Relaxed structures: Mo3V on amorphous ZrO2

The learned potential PET-MAD made the oxide and the electrode by melting and quenching. DFT then relaxed the atoms toward forces of 0.1 eV/Å.

A periodic stack of oxide and electrode (Mo60O84V20Zr42), relaxed in r2SCAN:
206
Lattice="10.5 0 0 0 10.5 0 0 0 25.3201" pbc="T T T"
Zr 2.041 2.9 0.147
Zr 2.054 8.476 0.213
Zr 9.71 0.814 0.387
Zr 7.38 3.201 0.647
Zr 9.854 5.867 0.622
O 3.394 4.4 0.67
O 3.691 6.919 0.977
O 3.22 1.468 1.097
O 0.987 6.975 1.121
O 5.742 9.884 1.134
O 0.833 4.378 1.19
O 6.345 7.343 1.383
O 5.911 4.614 1.648
O 0.665 1.752 1.668
O 5.951 1.952 1.718
O 8.457 9.658 1.69
O 8.674 4.524 1.791
O 3 9.361 1.757
O 8.523 1.782 1.947
Zr 2.371 5.625 2.008
O 9.056 7.011 2.149
Zr 4.656 8.243 2.394
Zr 7.016 0.287 2.678
Zr 2.242 0.587 2.714
Zr 7.301 6.068 2.783
Zr 10.057 2.922 3.089
Zr 5.286 3.282 3.213
O 3.529 4.559 3.388
Zr 9.404 8.623 3.407
O 2.886 7.145 3.526
O 0.7 9.674 3.453
O 3.699 1.947 3.649
O 5.474 6.819 3.681
O 5.667 9.502 3.711
O 0.663 4.461 3.886
O 6.913 4.339 3.951
O 1.185 1.896 4.094
O 3.159 10.033 4.243
O 7.872 7.421 4.299
O 8.224 10.082 4.29
O 6.336 1.636 4.383
O 0.211 7.449 4.687
O 9.208 2.116 4.769
Zr 2.458 3.366 4.927
Zr 1.957 8.545 4.997
Zr 4.132 5.93 5.055
Zr 4.566 0.645 5.179
O 4.638 3.75 5.398
Zr 6.283 8.055 5.436
O 2.31 5.292 5.738
Zr 0.209 5.685 5.739
O 4.042 7.951 5.724
Zr 7.722 0.858 5.991
Zr 0.348 1.316 5.963
O 8.768 5.223 6.038
O 5.982 5.987 5.985
Zr 7.027 4.15 6.061
O 6.072 10.019 6.141
O 2.971 1.764 6.235
O 1.52 10.101 6.318
O 0.753 3.362 6.445
O 9.419 0.059 6.865
O 8.047 2.684 7.222
Mo 4.328 3.067 7.473
V 3.061 0.325 7.714
Mo 2.639 5.503 7.849
Mo 3.777 7.787 7.809
V 5.173 10.089 7.891
Mo 8.548 6.152 7.971
Mo 5.601 5.443 8.078
Mo 1.799 2.495 8.181
V 0.203 4.383 8.345
Mo 0.717 7.165 8.308
Mo 6.377 2.122 8.352
Mo 9.19 8.753 8.404
Mo 0.845 10.091 8.364
Mo 9.441 1.564 8.599
Mo 6.571 7.755 8.562
V 8.181 3.967 9.149
Mo 7.202 10.262 9.41
V 2.713 9.057 9.821
Mo 4.211 1.216 10.016
Mo 5.551 3.762 10.091
Mo 2.827 3.752 10.161
Mo 4.169 6.407 10.209
V 1.528 0.968 10.318
V 10.484 3.28 10.441
V 5.176 8.778 10.361
V 9.574 5.895 10.47
Mo 1.513 6.086 10.454
Mo 6.92 6.105 10.49
V 9.514 0.286 10.602
Mo 0.394 8.614 10.663
V 7.677 1.986 10.773
Mo 8.149 8.258 11.126
Mo 7.903 3.954 11.948
Mo 6.492 10.305 11.973
Mo 3.891 10.201 12.328
Mo 2.172 2.376 12.408
Mo 3.077 7.674 12.42
Mo 4.899 2.351 12.453
Mo 5.199 5.187 12.476
V 5.721 7.707 12.542
V 2.565 5.088 12.558
Mo 10 2.152 12.687
V 0.033 4.819 12.687
Mo 1.336 10.15 12.671
V 8.129 6.091 12.877
Mo 0.271 7.384 12.888
Mo 9.271 10.157 12.975
Mo 7.24 1.662 13.558
V 7.949 8.53 13.79
Mo 6.565 4.166 14.52
Mo 3.107 1.03 14.614
Mo 3.899 3.626 14.573
Mo 5.391 9.478 14.638
Mo 1.226 3.545 14.688
Mo 3.999 6.501 14.742
V 1.375 6.37 14.774
Mo 9.166 3.376 14.86
Mo 6.526 6.752 14.93
Mo 2.54 8.926 14.875
Mo 0.542 0.929 15.06
Mo 9.212 6.29 15.186
Mo 10.464 8.88 15.283
Mo 8.386 0.617 15.489
Mo 5.444 1.696 15.665
Mo 7.835 8.724 16.386
Mo 3.072 4.986 16.543
V 0.604 4.74 16.743
Mo 4.825 7.889 16.818
Mo 2.516 2.322 16.895
Mo 5.542 4.717 16.947
Mo 7.351 2.369 17.019
Mo 8.37 4.72 16.989
Mo 3.724 10.464 16.959
Mo 2.16 7.598 17.19
Mo 10.428 2.346 17.304
V 10.105 7.339 17.418
Mo 1.268 9.954 17.531
Mo 6.166 10.401 17.558
Mo 7.119 6.878 17.726
V 9.335 10.124 17.758
O 1.788 5.466 18.319
O 3.499 1.422 18.592
O 6.834 1.561 18.825
O 3.756 7.374 18.804
O 8.569 4.351 19.223
O 5.231 4.228 19.29
O 10.117 6.832 19.254
Zr 10.487 4.787 19.385
Zr 3.512 5.405 19.437
O 10.373 2.539 19.509
O 5.19 10.27 19.622
Zr 1.729 1.749 19.721
O 7.293 7.159 19.694
O 1.553 10.195 19.69
Zr 5.104 2.15 19.831
O 9.199 10.129 19.805
Zr 3.397 9.101 19.892
Zr 6.93 5.118 19.987
Zr 8.485 1.742 20.064
O 3.043 3.311 20.167
Zr 0.158 8.573 20.219
Zr 6.696 9.022 20.414
O 7.005 3.096 20.834
O 1.931 7.746 20.884
O 7.271 0.343 21.248
O 4.99 8.215 21.201
O 0.564 4.551 21.408
O 3.097 5.471 21.517
O 4.879 2.472 21.822
O 10.049 7.125 21.827
O 1.632 1.957 21.867
O 6.68 5.646 21.932
O 3.213 10.015 21.852
O 9.321 1.742 22.02
O 7.796 8.44 22.232
Zr 3.151 3.486 22.304
O 0.243 9.799 22.258
Zr 1.37 6.304 22.377
Zr 8.765 10.252 22.504
O 8.558 4.276 22.626
Zr 6.475 3.661 22.829
Zr 8.464 6.409 22.916
Zr 10.259 3.302 23.012
Zr 1.817 0.331 23.108
Zr 4.317 8.612 23.073
O 4.666 4.501 23.528
O 1.717 4.056 23.707
O 2.518 7.498 23.71
O 10.264 5.639 23.94
O 5.708 9.913 23.868
O 3.327 1.96 23.955
O 5.546 7.37 24.228
O 0.652 1.679 24.316
O 6.231 2.243 24.433
O 3.237 9.889 24.44
O 8.366 10.311 24.463
O 6.998 4.808 24.653
O 8.441 7.253 24.787
O 9.022 2.688 24.863
Zr 4.787 0.911 25.076
Zr 6.987 8.698 25.142
Zr 5.077 5.562 25.209
O 0.614 9.789 25.312

A periodic stack of oxide and electrode (Mo60O84V20Zr42), relaxed in r2SCAN:
206
Lattice="10.5 0 0 0 10.5 0 0 0 26.1031" pbc="T T T"
Zr 6.545 8.206 0.017
Zr 6.604 5.06 0.117
O 10.463 8.127 0.196
Zr 3.989 10.249 0.271
Zr 8 1.558 0.494
Zr 3.638 3.056 0.605
O 0.318 4.914 0.696
O 7.35 9.975 0.911
O 1.79 2.436 1.136
O 7.42 3.516 1.139
O 4.858 8.71 1.201
O 9.793 2.33 1.281
O 2.212 10.125 1.297
Zr 9.943 6.448 1.364
O 6.08 6.543 1.368
O 4.635 1.304 1.581
O 2.436 7.345 1.598
O 4.142 4.588 1.838
O 10.375 10.278 2.023
Zr 4.231 6.889 2.319
O 8.417 7.773 2.335
O 7.776 1.338 2.63
Zr 8.434 9.725 2.624
Zr 0.779 1.724 2.747
Zr 1.691 8.732 2.821
O 8.832 5.296 2.873
Zr 8.112 3.383 3.212
O 0.325 7.172 3.212
Zr 5.682 0.994 3.461
O 5.979 3.047 3.525
O 3.626 8.459 3.551
O 2.533 2.701 3.709
O 6.652 9.69 3.711
Zr 4.134 4.111 3.884
O 2.752 5.653 3.851
O 10.01 2.744 4.001
O 5.293 5.888 4.068
O 1.319 0.353 4.23
Zr 8.975 6.894 4.182
O 9.241 9.253 4.585
O 4.113 0.492 4.661
O 1.557 8.409 5.071
O 7.981 3.813 5.231
Zr 1.65 6.261 5.341
O 6.734 1.123 5.377
O 7.507 7.358 5.394
O 10.049 5.683 5.537
Zr 3.616 9.134 5.495
Zr 2.658 1.867 5.587
O 4.358 3.016 5.656
Zr 7.372 9.694 5.719
Zr 5.729 6.561 5.921
O 1.643 4.102 5.967
O 3.658 6.957 5.987
Zr 0.378 10.012 6
Zr 9.923 3.438 6.081
O 5.561 8.795 6.183
O 0.562 1.631 6.463
Zr 6.468 2.863 6.511
O 2.491 10.45 6.627
O 5.871 4.853 6.902
O 8.993 10.23 6.916
O 8.487 2.486 7.342
Mo 9.53 6.175 7.574
V 1.945 4.253 7.832
Mo 3.493 7.376 7.992
Mo 1.015 7.434 8.336
Mo 9.051 8.636 8.255
Mo 5.957 8.648 8.358
V 2.896 9.625 8.356
Mo 0.983 2.112 8.537
Mo 8.043 0.767 8.62
Mo 5.597 4.925 8.965
V 8.204 3.31 9.112
Mo 5.849 1.805 9.21
Mo 3.637 3.241 9.445
Mo 0.112 4.663 9.357
Mo 7.846 6.049 9.65
Mo 2.657 5.803 9.947
Mo 2.657 0.94 10.142
Mo 0.034 9.901 10.054
Mo 5.01 7.454 10.33
Mo 5.247 10.119 10.315
V 10.275 7.15 10.365
Mo 7.762 8.681 10.38
Mo 2.376 8.621 10.496
Mo 9.987 1.851 10.739
Mo 6.405 3.558 11.051
Mo 7.666 0.782 11.21
V 1.484 3.3 11.392
Mo 9.193 4.375 11.575
Mo 3.968 2.05 11.939
Mo 3.997 4.817 11.877
Mo 6.508 6.06 11.98
Mo 1.248 5.708 12.107
Mo 9.064 6.928 12.418
V 3.757 7.242 12.455
Mo 9.58 9.612 12.468
V 1.3 8.299 12.566
V 3.95 9.695 12.55
Mo 1.676 0.449 12.723
Mo 6.524 8.636 12.766
Mo 5.844 0.965 13.107
Mo 10.109 1.871 13.351
Mo 7.725 3.065 13.48
Mo 2.319 3.351 13.698
Mo 5.157 3.765 13.887
V 10.432 4.483 13.908
Mo 7.967 0.348 14.218
Mo 7.935 5.57 14.215
Mo 5.365 6.532 14.292
Mo 2.689 5.999 14.467
Mo 0.264 7.147 14.589
V 2.979 8.729 14.667
Mo 3.688 1 14.765
V 8.363 8.34 14.805
Mo 0.651 9.815 15.05
Mo 5.337 9.393 15.4
Mo 1.165 1.796 15.646
V 9.016 3.25 15.626
Mo 6.448 1.878 15.766
Mo 3.709 3.243 16.118
Mo 1.213 4.594 16.148
V 9.325 0.731 16.213
V 6.507 4.451 16.166
Mo 9.382 5.864 16.418
Mo 6.861 7.061 16.528
V 4.197 7.258 16.526
Mo 1.666 7.485 16.909
Mo 9.656 8.553 16.964
Mo 7.402 9.871 17.072
Mo 2.841 9.829 17.236
Mo 4.968 0.82 17.457
V 10.401 3.132 17.66
V 3.343 5.278 17.748
V 0.53 0.214 17.934
Mo 7.974 2.129 17.973
Mo 2.31 2.374 18.072
Mo 7.97 4.765 18.196
V 5.298 3.407 18.303
Mo 5.34 8.726 18.352
V 7.979 7.386 18.542
Mo 5.402 5.901 18.738
O 2.037 6.522 18.792
Zr 0.27 5.511 19.121
O 3.257 8.943 19.266
O 0.892 3.546 19.398
O 0.407 0.171 19.84
O 8.897 6.09 19.82
O 5.425 0.007 19.909
O 6.668 8.013 19.934
Zr 7.448 10.062 19.918
O 8.153 1.54 20.025
O 2.8 1.926 20.126
O 5.263 3.087 20.2
Zr 10.198 2.13 20.358
Zr 3.508 0.068 20.498
Zr 3.111 7.148 20.5
Zr 7.215 3.38 20.597
O 4.68 5.89 20.724
Zr 3.399 3.753 20.878
O 8.939 8.772 20.962
O 2.106 5.35 21.258
O 9.314 3.659 21.385
Zr 7.858 7.002 21.36
O 1.401 8.002 21.48
Zr 0.15 9.629 21.552
O 7.046 5.109 21.759
O 3.939 8.785 21.865
O 9.864 0.973 22.198
O 7.21 10.331 22.238
O 2.05 10.463 22.176
O 2.076 2.994 22.446
O 6.266 7.587 22.521
O 4.532 0.952 22.672
O 7.327 2.48 22.661
O 4.439 3.99 22.787
Zr 5.574 9.494 22.94
O 8.986 6.334 22.973
Zr 5.45 5.832 23.13
Zr 8.711 4.191 23.245
O 3.472 6.573 23.284
Zr 2.237 8.26 23.389
Zr 2.517 1.379 23.539
Zr 1.99 4.976 23.462
Zr 8.43 0.79 23.628
O 0.116 9.18 23.7
Zr 5.598 2.566 23.891
O 0.124 4.348 23.951
O 1.073 6.771 24.063
O 6.892 4.525 24.175
Zr 9.49 7.563 24.486
O 7.866 8.724 24.498
O 8.956 2.704 24.797
O 6.771 1.259 24.923
O 1.047 1.364 24.884
O 5.227 9.373 24.884
O 2.499 9.643 24.888
O 5.714 6.618 24.986
O 3.92 1.544 25.113
O 2.422 3.88 25.139
O 9.27 0.303 25.483
O 5.172 3.716 25.57
Zr 0.37 3.213 25.758
Zr 0.607 10.077 25.928
O 8.408 6.373 25.959

A periodic stack of oxide and electrode (Mo60O84V20Zr42), relaxed in r2SCAN:
206
Lattice="10.5 0 0 0 10.5 0 0 0 26.0279" pbc="T T T"
Zr 2.794 5.44 0.002
Zr 8 2.325 0.144
Zr 6.635 6.09 0.056
O 0.705 1.005 0.33
O 6.082 1.577 0.57
Zr 2.243 2.345 0.713
O 8.534 0.501 0.833
O 4.709 5.933 0.841
O 6.917 4.145 1.003
O 2.615 7.402 1.143
O 6.708 8.895 1.198
O 8.165 6.51 1.334
O 3.646 1.205 1.673
Zr 5.172 3.45 1.739
O 0.258 5.884 1.705
O 9.505 8.885 1.723
O 2.614 4.186 1.806
Zr 5.594 0.019 1.925
Zr 10.164 0.525 2.128
Zr 9.103 4.745 2.05
O 8.908 2.585 2.191
Zr 0.643 7.631 2.547
O 1.28 1.922 2.61
O 4.128 9.139 2.632
O 1.273 9.694 2.652
Zr 4.109 7.141 2.782
O 6.135 6.811 2.912
Zr 7.747 8.115 2.878
O 5.823 1.991 2.954
Zr 2.779 0.434 3.42
O 7.016 10.012 3.371
O 4.931 4.403 3.51
O 2.15 6.788 3.729
Zr 1.846 3.89 3.751
O 10.36 4.003 3.778
O 7.822 4.576 3.832
O 9.598 7.535 3.924
O 9.583 0.744 4.062
O 3.148 2.412 4.148
Zr 8.754 2.674 4.382
O 4.587 0.32 4.587
Zr 5.102 2.614 4.798
Zr 6.349 5.825 4.808
O 4.454 6.778 4.843
O 7.203 7.967 4.917
O 1.845 0.211 5.26
O 7.064 1.716 5.264
Zr 6.753 10.164 5.396
O 2.362 4.577 5.603
Zr 2.635 6.629 5.845
Zr 10.444 0.287 6.014
O 5.724 4.247 5.964
Zr 9.046 7.57 6.027
O 9.83 2.288 6.112
O 0.427 6.699 6.201
O 8.642 9.709 6.245
O 7.788 6.035 6.444
Zr 3.492 0.042 6.567
O 4.285 1.938 6.599
O 2.844 8.509 6.709
O 5.389 9.681 6.767
V 5.178 4.584 7.707
Mo 0.89 8.301 7.672
Mo 2.39 4.533 7.823
V 9.87 2.226 8.017
Mo 0.303 5.484 7.994
Mo 4.138 2.487 8.468
Mo 7.404 6.016 8.453
Mo 8.673 9.854 8.529
V 3.046 8.768 8.704
Mo 5.97 9.886 8.701
Mo 7.311 1.738 9.036
Mo 4.799 6.568 9.124
Mo 0.639 10.34 9.102
Mo 9.191 3.942 9.486
Mo 1.304 2.721 9.561
Mo 9.882 7.341 9.674
Mo 2.999 0.676 9.827
Mo 6.361 4.029 9.776
Mo 2.098 6.922 9.777
V 7.357 8.08 9.951
Mo 3.7 4.43 10.268
Mo 9.388 1.384 10.481
Mo 5.403 1.474 10.614
Mo 4.652 8.875 10.64
V 0.984 5.018 10.804
Mo 8.581 5.562 11.204
Mo 5.969 6.167 11.302
V 9.722 9.378 11.287
Mo 7.29 10.341 11.43
Mo 1.208 0.769 11.847
Mo 2.28 8.88 11.839
Mo 7.593 3.062 11.916
V 10.392 3.312 12.126
Mo 2.59 3.165 12.178
Mo 3.39 6.219 12.201
Mo 0.433 6.973 12.322
Mo 4.007 0.524 12.558
Mo 5.065 3.522 12.551
Mo 8.286 7.625 12.665
Mo 5.608 8.49 12.929
Mo 9.228 1.323 13.261
Mo 6.31 1.048 13.547
V 0.277 9.281 13.628
Mo 6.225 5.609 13.782
Mo 1.006 4.902 13.911
Mo 8.875 5.16 13.885
V 1.57 1.979 14.097
V 2.328 7.45 14.11
Mo 8.24 9.61 14.155
V 3.574 4.731 14.446
V 2.82 9.944 14.386
Mo 4.002 2.119 14.847
Mo 6.834 3.233 14.87
V 4.56 7.137 15.098
Mo 10.022 7.086 15.173
Mo 9.705 3.052 15.276
Mo 7.201 7.56 15.342
Mo 5.237 9.786 15.462
Mo 0.153 0.691 15.628
V 7.815 1.018 15.729
V 1.291 8.943 15.952
Mo 2.158 6.073 16.156
Mo 2.01 3.413 16.291
Mo 7.643 5.309 16.331
Mo 4.91 4.575 16.521
V 2.806 0.804 16.655
V 5.63 1.626 16.7
Mo 9.405 9.1 16.652
Mo 10.27 5.013 16.872
Mo 3.333 8.354 17.05
V 7.05 9.57 17.416
V 7.901 3.23 17.492
Mo 5.695 7.42 17.479
Mo 8.941 1.045 17.823
Mo 8.716 7.153 18.046
V 0.697 7.307 18.007
Mo 0.516 2.416 18.052
Mo 3.949 2.789 18.071
Mo 4.554 10.212 18.141
Mo 1.149 10.324 18.208
O 7.691 10.194 19.223
O 7.228 3.557 19.254
O 5.818 6.672 19.417
Zr 6.563 1.493 19.453
O 3.408 4.669 19.45
O 1.491 7.019 19.687
Zr 5.464 4.782 19.841
O 4.839 2.604 19.978
O 0.536 3.108 20.048
O 8.304 7.719 20.035
Zr 1.559 4.986 20.061
O 0.724 9.823 20.241
O 5.19 10.433 20.178
Zr 6.221 8.512 20.264
Zr 2.608 8.749 20.42
Zr 8.915 3.537 20.472
Zr 9.226 9.602 20.65
O 9.874 5.304 20.74
O 9.12 1.405 20.816
Zr 1.024 1.306 21.104
O 7.295 4.881 21.264
O 4.379 8.005 21.267
O 2.708 0.033 21.505
O 2.697 2.493 21.521
Zr 4.353 1.276 21.589
O 6.643 2.042 21.677
O 4.853 5.072 21.846
Zr 8.603 6.473 21.843
O 7.474 9.878 21.86
O 2.099 5.111 22.102
O 9.747 8.141 22.069
O 6.786 7.443 22.171
O 2.015 7.797 22.215
O 10.238 0.217 22.587
O 8.682 3.389 22.681
Zr 3.62 6.556 22.697
Zr 8.158 1.191 22.892
Zr 6.368 3.914 22.899
O 0.775 2.587 23.116
O 5.043 0.122 23.246
O 4.583 2.71 23.213
Zr 2.685 3.512 23.326
Zr 6.277 8.9 23.47
O 9.87 5.972 23.566
Zr 0.553 7.813 23.62
Zr 10.026 3.964 24.171
O 3.742 5.113 24.244
O 4.524 7.821 24.164
O 6.825 2.338 24.331
Zr 0.735 0.669 24.353
O 6.869 5.129 24.368
O 1.96 9.489 24.372
O 7.503 10.281 24.417
O 9.361 1.831 24.633
O 2.669 1.574 24.698
O 2.011 6.874 24.756
Zr 4.899 1.405 24.896
O 7.236 7.74 24.929
O 10.079 9.113 24.86
O 1.479 3.982 25.218
Zr 3.256 8.624 25.518
Zr 8.378 9.157 25.916
O 4.605 10.047 25.908
O 4.08 3.21 26.005
O 9.255 4.058 26.023

A periodic stack of oxide and electrode (Mo60O84V20Zr42), relaxed in r2SCAN:
206
Lattice="10.5 0 0 0 10.5 0 0 0 26.2274" pbc="T T T"
Zr 7.095 5.646 0.319
Zr 3.603 7.303 0.333
Zr 8.945 8.944 0.327
O 2.679 0.427 0.529
O 4.893 8.955 0.567
O 8.569 2.241 0.691
Zr 9.99 3.94 0.668
O 1.248 2.674 0.866
O 1.904 8.222 0.927
O 5.229 6.261 1.028
Zr 6.504 2.268 1.078
O 0.835 5.288 1.051
O 7.463 7.633 1.137
O 0.05 10.405 1.159
O 6.365 4.215 1.687
O 9.906 7.786 1.718
O 5.371 0.733 1.75
O 7.965 10.092 1.798
O 3.374 3.836 1.894
O 8.569 5.256 1.907
Zr 1.958 9.867 2.183
Zr 6.065 9.378 2.28
Zr 1.063 6.716 2.404
Zr 9.353 1.143 2.495
O 3.237 6.824 2.484
O 9.978 3.156 2.719
Zr 4.625 5.188 2.693
O 7.477 2.022 3.007
Zr 1.779 3.021 3.02
Zr 8.418 7.139 3.071
O 1.091 0.997 3.273
O 3.872 9.607 3.291
Zr 7.793 4.011 3.467
O 1.736 4.928 3.628
O 6.357 7.823 3.578
O 1.486 8.536 3.605
O 5.761 4.007 3.97
O 10.259 6.528 4.015
O 3.437 2.385 4.24
O 6.369 10.347 4.369
O 9.255 0.766 4.491
O 7.806 5.757 4.495
Zr 3.307 7.73 4.539
O 4.237 5.911 4.603
O 8.685 8.554 4.557
Zr 4.337 0.624 4.798
O 0.86 2.976 5.345
O 8.209 3.319 5.394
Zr 0.606 0.888 5.455
Zr 6.806 8.568 5.53
Zr 7.628 1.359 5.613
Zr 4.612 3.886 5.642
Zr 1.179 5.01 5.585
O 2.531 0.131 5.676
O 1.763 7.144 5.722
O 5.65 1.99 5.781
Zr 10.169 7.789 5.789
O 4.697 8.617 5.801
O 2.95 4.683 6.444
O 10.457 9.68 6.436
O 10.069 5.816 6.543
Zr 8.062 5.053 6.638
O 6.052 4.814 6.669
O 8.009 7.305 6.755
O 6.691 10.164 6.943
V 2.881 0.484 7.517
V 4.726 9.488 7.559
V 5.545 1.377 7.713
Mo 0.683 2.615 7.734
V 9.976 10.313 8.205
Mo 2.647 4.854 8.411
Mo 5.958 3.85 8.488
Mo 0.405 5.93 8.506
Mo 8.918 2.118 8.707
Mo 8.392 7.549 8.806
Mo 2.349 8.527 8.761
Mo 7.255 9.852 9.137
Mo 3.522 2.847 9.375
Mo 1.155 0.824 9.557
Mo 8.001 4.707 9.635
Mo 4.258 0.262 9.683
V 4.637 8.313 9.819
V 0.678 3.777 9.885
Mo 4.799 5.647 10.039
V 0.174 8.67 10.018
Mo 6.609 1.874 10.2
V 2.178 6.756 10.493
V 9.838 6.154 10.617
Mo 6.843 7.054 10.788
Mo 9.048 0.71 11.095
Mo 2.603 9.603 11.376
Mo 6.176 9.961 11.524
Mo 9.039 3.325 11.57
Mo 6.188 3.954 11.595
Mo 3.297 4.496 11.589
Mo 8.708 8.577 11.595
Mo 1.481 2.124 11.697
Mo 4.226 1.726 11.811
Mo 4.075 7.639 12.24
Mo 0.61 4.75 12.313
Mo 0.762 7.389 12.573
Mo 0.336 10.02 12.553
Mo 8.435 5.89 12.675
Mo 7.029 1.641 13.156
Mo 5.586 5.877 13.235
Mo 6.808 8.265 13.559
Mo 4.567 10.303 13.622
Mo 9.98 2.16 13.739
Mo 4.934 3.034 13.846
V 8.306 10.286 13.784
Mo 2.221 0.88 13.903
Mo 2.332 3.547 13.963
V 2.796 6.026 14.02
V 2.507 8.661 14.135
Mo 7.67 4 14.174
Mo 9.399 7.902 14.333
Mo 10.444 5.111 14.707
Mo 4.888 7.961 15.222
Mo 0.02 10.028 15.384
V 4.774 5.056 15.502
Mo 7.402 6.265 15.457
Mo 5.948 0.301 15.687
V 1.042 7.395 15.66
V 8.629 1.436 15.913
Mo 0.887 2.096 15.959
Mo 3.841 2.151 15.955
Mo 6.555 2.969 16.269
V 7.628 9.138 16.345
Mo 2.551 10.038 16.311
Mo 1.904 4.576 16.439
V 9.175 4.196 16.496
Mo 3.272 6.958 16.801
Mo 9.251 7.26 16.993
Mo 10.093 0.174 17.734
V 6.79 4.91 17.655
Mo 4.634 9.442 17.711
Mo 4.24 4.432 17.797
V 5.858 7.091 17.781
Mo 1.292 8.538 17.875
Mo 2.588 1.766 17.974
V 10.478 3.054 18.071
Mo 0.562 5.94 18.102
Mo 7.369 0.396 18.229
Mo 5.392 2.017 18.312
Mo 8.31 2.698 18.573
O 7.566 4.585 19.392
O 0.192 9.584 19.523
O 1.827 7.175 19.593
O 0.181 4.41 19.713
O 3.756 5.243 19.752
O 4.35 9.174 19.751
O 5.814 7.017 19.856
Zr 2.164 3.954 19.957
O 2.463 2.015 20.103
O 7.873 10.41 20.317
Zr 3.92 0.674 20.434
Zr 5.709 4.83 20.371
Zr 3.746 7.27 20.476
O 8.665 2.545 20.641
O 5.299 2.709 20.568
Zr 6.302 8.98 20.606
Zr 9.876 0.648 20.698
Zr 0.382 7.924 20.817
Zr 8.977 4.787 20.931
Zr 6.92 1.638 21.396
O 2.582 10.115 21.514
O 5.569 0.181 21.601
O 9.705 6.584 21.833
O 0.456 1.762 21.949
O 7.132 4.97 21.91
O 2.114 4.315 22.037
O 10.206 9.428 22.015
O 4.608 5.64 22.148
O 4.742 8.272 22.059
O 2.129 7.392 22.19
O 7.309 8.462 22.412
O 8.353 0.808 22.838
O 9.54 4.195 22.829
O 6.686 2.613 23.174
Zr 0.835 3.177 23.183
Zr 2.85 9.188 23.187
Zr 3.013 5.709 23.505
Zr 8.823 9.406 23.48
Zr 5.998 4.465 23.626
Zr 9.848 6.027 23.931
Zr 5.836 8.197 23.878
O 4.112 4.088 24.145
O 1.082 5.229 24.196
O 4.557 9.944 24.177
O 3.751 7.528 24.41
O 1.537 10.032 24.396
Zr 8.089 1.945 24.642
O 2.105 2.322 24.605
O 6.377 6.297 24.608
O 9.746 7.934 24.676
O 10.098 2.665 24.955
O 7.343 8.957 24.971
O 9.352 0.126 25.147
O 6.952 3.777 25.404
Zr 0.848 0.917 25.628
O 6.62 1.006 25.617
O 9.001 5.331 25.585
O 3.03 5.553 25.767
Zr 4.575 0.374 25.97
Zr 3.009 3.548 26.039
O 4.612 2.43 26.222
